Relaxed crystal structures

BaOsF6 (R-3), relaxed in r2SCAN:
{"group": "R-3", "cell": {"a": 7.442, "c": 7.171}, "sites": [["Ba", "3a", 0, 0, 0], ["Os", "3b", 0, 0, 0.5], ["F", "18f", 0.0695, 0.2362, 0.6621]]}

SnF3 (R-3), relaxed in r2SCAN:
{"group": "R-3", "cell": {"a": 5.493, "c": 15.648}, "sites": [["Sn", "3a", 0, 0, 0], ["Sn", "3b", 0, 0, 0.5], ["F", "18f", 0.0481, 0.3681, 0.0926]]}

TlGaF6 (R-3), relaxed in PBEsol:
{"group": "R-3", "cell": {"a": 5.182, "c": 14.097}, "sites": [["Tl", "3a", 0, 0, 0], ["Ga", "3b", 0, 0, 0.5], ["F", "18f", 0.04, 0.3613, 0.0889]]}

GaRhF6 (R-3), relaxed in r2SCAN:
{"group": "R-3", "cell": {"a": 4.898, "c": 13.391}, "sites": [["Rh", "3a", 0, 0, 0], ["Ga", "3b", 0, 0, 0.5], ["F", "18f", 0.0257, 0.3424, 0.0855]]}

GaRhF6 (R-3), relaxed in HSE06:
{"group": "R-3", "cell": {"a": 5.017, "c": 13.342}, "sites": [["Rh", "3a", 0, 0, 0], ["Ga", "3b", 0, 0, 0.5], ["F", "18f", 0.0436, 0.3408, 0.0851]]}

ScAlF6 (R-3), relaxed in PBEsol:
{"group": "R-3", "cell": {"a": 5.372, "c": 13.216}, "sites": [["Sc", "3a", 0, 0, 0], ["Al", "3b", 0, 0, 0.5], ["F", "18f", 0.1475, 0.3506, 0.0876]]}

InAlF6 (R-3), relaxed in r2SCAN:
{"group": "R-3", "cell": {"a": 5.061, "c": 13.493}, "sites": [["In", "3a", 0, 0, 0], ["Al", "3b", 0, 0, 0.5], ["F", "18f", 0.0603, 0.3604, 0.0892]]}

TlInF6 (R-3), relaxed in PBEsol:
{"group": "R-3", "cell": {"a": 5.392, "c": 14.891}, "sites": [["Tl", "3a", 0, 0, 0], ["In", "3b", 0, 0, 0.5], ["F", "18f", 0.0318, 0.3415, 0.0852]]}
